Relaxed structures from a DFT study of the surface groups on AlN(10-10), with one OH on each top Al and one H on each top N

They can include metastable forms, forms that only their symmetry keeps from distorting, and reference structures, such as a clean host or a free molecule. Many lattices were held, and may come from another functional. Learned potentials proposed many of the starting structures, and made any amorphous part.

A slab (48 Al, 24 H, 48 N and 12 O atoms), relaxed in rev-vdW-DF2 with the first 66 atoms held:
132
Lattice="10.556 0 0 -4.6853 8.7729 0 0 0 23" pbc="T T F"
H 3.759 1.331 4.75
H 6.495 2.793 4.751
H -1.322 4.256 4.75
H 1.415 5.717 4.751
H 4.154 7.18 4.75
H -3.665 8.642 4.751
O 1.744 0.235 5.271
O 4.482 1.697 5.271
O 7.219 3.159 5.271
O -0.599 4.622 5.271
O 2.139 6.083 5.271
O 4.877 7.546 5.271
H 8.129 1.276 6.045
H 0.311 2.738 6.045
H 3.048 4.2 6.045
H 5.787 5.662 6.045
H -2.032 7.125 6.045
H 0.706 8.587 6.045
Al 1.382 0.71 6.9
Al 4.12 2.172 6.9
Al 6.857 3.634 6.9
Al -0.961 5.096 6.9
Al 1.777 6.558 6.9
Al 4.515 8.021 6.9
N 8.305 0.917 6.991
N 0.487 2.38 6.991
N 3.225 3.842 6.991
N 5.963 5.304 6.991
N -1.856 6.766 6.991
N 0.882 8.228 6.991
Al 6.636 0.75 7.838
N 3.014 0.944 7.822
Al -1.182 2.212 7.838
N 5.751 2.406 7.822
Al 1.556 3.675 7.838
N 8.489 3.868 7.822
Al 4.293 5.137 7.838
N 0.671 5.33 7.822
Al -3.525 6.599 7.838
N 3.409 6.792 7.822
Al -0.787 8.061 7.838
N -4.409 8.254 7.822
Al 0 -0.001 9.611
N 6.924 0.212 9.618
Al 2.738 1.462 9.611
N -0.894 1.675 9.618
Al 5.475 2.924 9.611
N 1.844 3.137 9.618
Al -2.343 4.386 9.611
N 4.582 4.599 9.618
Al 0.395 5.848 9.611
N -3.237 6.061 9.618
Al 3.133 7.31 9.611
N -0.499 7.523 9.618
Al 5.278 0.001 10.518
N 1.645 0.212 10.512
Al 8.015 1.463 10.518
N 4.383 1.675 10.512
Al 0.197 2.925 10.518
N 7.121 3.137 10.512
Al 2.935 4.387 10.518
N -0.697 4.599 10.512
Al 5.673 5.849 10.518
N 2.041 6.061 10.512
Al -2.145 7.311 10.518
N 4.778 7.523 10.512
Al 1.37 0.729 12.314
N 8.292 0.945 12.319
Al 4.107 2.192 12.314
N 0.475 2.407 12.319
Al 6.845 3.654 12.315
N 3.212 3.87 12.319
Al -0.973 5.116 12.314
N 5.95 5.332 12.319
Al 1.765 6.578 12.314
N -1.868 6.794 12.319
Al 4.502 8.04 12.315
N 0.87 8.256 12.319
Al 6.649 0.729 13.234
N 3.014 0.944 13.227
Al -1.169 2.191 13.234
N 5.751 2.407 13.227
Al 1.569 3.652 13.234
N -2.066 3.869 13.227
Al 4.306 5.115 13.234
N 0.672 5.331 13.227
Al -3.512 6.577 13.234
N 3.409 6.793 13.227
Al -0.774 8.039 13.234
N -4.409 8.255 13.227
Al -0.009 0.018 15.016
N 6.923 0.217 15.033
Al 2.73 1.479 15.016
N -0.895 1.68 15.033
Al 5.466 2.942 15.016
N 1.843 3.141 15.033
Al -2.352 4.404 15.016
N 4.581 4.604 15.033
Al 0.387 5.865 15.016
N -3.238 6.066 15.033
Al 3.124 7.328 15.016
N -0.499 7.527 15.033
N 1.659 0.19 15.881
N 4.397 1.652 15.882
N 7.134 3.115 15.882
N -0.684 4.577 15.881
N 2.054 6.039 15.882
N 4.791 7.502 15.882
Al 8.026 1.44 15.97
Al 0.209 2.902 15.971
Al 2.947 4.364 15.971
Al 5.684 5.827 15.971
Al -2.134 7.288 15.971
Al 0.604 8.75 15.971
H 1.448 0.555 16.831
H 4.185 2.017 16.831
H 6.924 3.479 16.831
H -0.895 4.942 16.831
H 1.843 6.403 16.831
H 4.581 7.866 16.831
O 8.228 0.856 17.609
O 0.409 2.315 17.609
O 3.15 3.781 17.611
O 5.887 5.24 17.609
O -1.935 6.705 17.611
O 0.808 8.166 17.61
H 8.942 1.267 18.132
H 1.122 2.726 18.133
H 3.864 4.194 18.132
H 6.598 5.654 18.132
H -1.215 7.11 18.13
H 1.518 8.581 18.134

A slab (48 Al, 24 H, 48 N and 12 O atoms), relaxed in PBEsol with the first 66 atoms held:
132
Lattice="10.556 0 0 -4.6853 8.7729 0 0 0 23" pbc="T T F"
H 3.759 1.331 4.75
H 6.495 2.793 4.751
H -1.322 4.256 4.75
H 1.415 5.717 4.751
H 4.154 7.18 4.75
H -3.665 8.642 4.751
O 1.744 0.235 5.271
O 4.482 1.697 5.271
O 7.219 3.159 5.271
O -0.599 4.622 5.271
O 2.139 6.083 5.271
O 4.877 7.546 5.271
H 8.129 1.276 6.045
H 0.311 2.738 6.045
H 3.048 4.2 6.045
H 5.787 5.662 6.045
H -2.032 7.125 6.045
H 0.706 8.587 6.045
Al 1.382 0.71 6.9
Al 4.12 2.172 6.9
Al 6.857 3.634 6.9
Al -0.961 5.096 6.9
Al 1.777 6.558 6.9
Al 4.515 8.021 6.9
N 8.305 0.917 6.991
N 0.487 2.38 6.991
N 3.225 3.842 6.991
N 5.963 5.304 6.991
N -1.856 6.766 6.991
N 0.882 8.228 6.991
Al 6.636 0.75 7.838
N 3.014 0.944 7.822
Al -1.182 2.212 7.838
N 5.751 2.406 7.822
Al 1.556 3.675 7.838
N 8.489 3.868 7.822
Al 4.293 5.137 7.838
N 0.671 5.33 7.822
Al -3.525 6.599 7.838
N 3.409 6.792 7.822
Al -0.787 8.061 7.838
N -4.409 8.254 7.822
Al 0 -0.001 9.611
N 6.924 0.212 9.618
Al 2.738 1.462 9.611
N -0.894 1.675 9.618
Al 5.475 2.924 9.611
N 1.844 3.137 9.618
Al -2.343 4.386 9.611
N 4.582 4.599 9.618
Al 0.395 5.848 9.611
N -3.237 6.061 9.618
Al 3.133 7.31 9.611
N -0.499 7.523 9.618
Al 5.278 0.001 10.518
N 1.645 0.212 10.512
Al 8.015 1.463 10.518
N 4.383 1.675 10.512
Al 0.197 2.925 10.518
N 7.121 3.137 10.512
Al 2.935 4.387 10.518
N -0.697 4.599 10.512
Al 5.673 5.849 10.518
N 2.041 6.061 10.512
Al -2.145 7.311 10.518
N 4.778 7.523 10.512
Al 1.369 0.73 12.309
N 8.293 0.945 12.314
Al 4.107 2.192 12.309
N 0.475 2.407 12.314
Al 6.844 3.654 12.309
N 3.212 3.869 12.314
Al -0.973 5.116 12.309
N 5.95 5.331 12.314
Al 1.764 6.578 12.309
N -1.868 6.793 12.314
Al 4.502 8.04 12.309
N 0.87 8.255 12.314
Al 6.648 0.729 13.223
N 3.014 0.943 13.216
Al -1.169 2.191 13.222
N 5.751 2.406 13.216
Al 1.568 3.653 13.222
N -2.066 3.868 13.215
Al 4.306 5.116 13.223
N 0.671 5.33 13.216
Al -3.512 6.577 13.222
N 3.409 6.792 13.216
Al -0.774 8.039 13.223
N -4.409 8.254 13.215
Al 10.546 0.016 15
N 6.923 0.218 15.017
Al 2.728 1.478 15.001
N -0.895 1.68 15.017
Al 5.466 2.941 15.001
N 1.843 3.141 15.017
Al 8.203 4.403 15
N 4.58 4.604 15.017
Al 0.386 5.864 15.001
N -3.238 6.066 15.017
Al 3.123 7.327 15.001
N -0.5 7.528 15.017
N 1.657 0.19 15.865
Al 8.025 1.442 15.947
N 4.395 1.653 15.866
Al 0.207 2.903 15.947
N 7.133 3.115 15.865
Al 2.945 4.366 15.947
N -0.686 4.576 15.865
Al 5.683 5.828 15.947
N 2.052 6.039 15.865
Al -2.135 7.29 15.947
N 4.79 7.502 15.865
Al 0.602 8.752 15.947
H 1.433 0.579 16.805
H 4.171 2.041 16.805
H 6.91 3.504 16.805
H -0.909 4.965 16.805
H 1.829 6.428 16.805
H 4.567 7.891 16.805
O 8.25 0.84 17.574
O 0.434 2.302 17.574
O 3.171 3.765 17.574
O 5.909 5.227 17.574
O -1.91 6.688 17.574
O 0.83 8.152 17.574
H 8.977 1.257 18.077
H 1.159 2.72 18.077
H 3.897 4.182 18.077
H 6.634 5.645 18.077
H -1.183 7.105 18.077
H 1.555 8.571 18.077
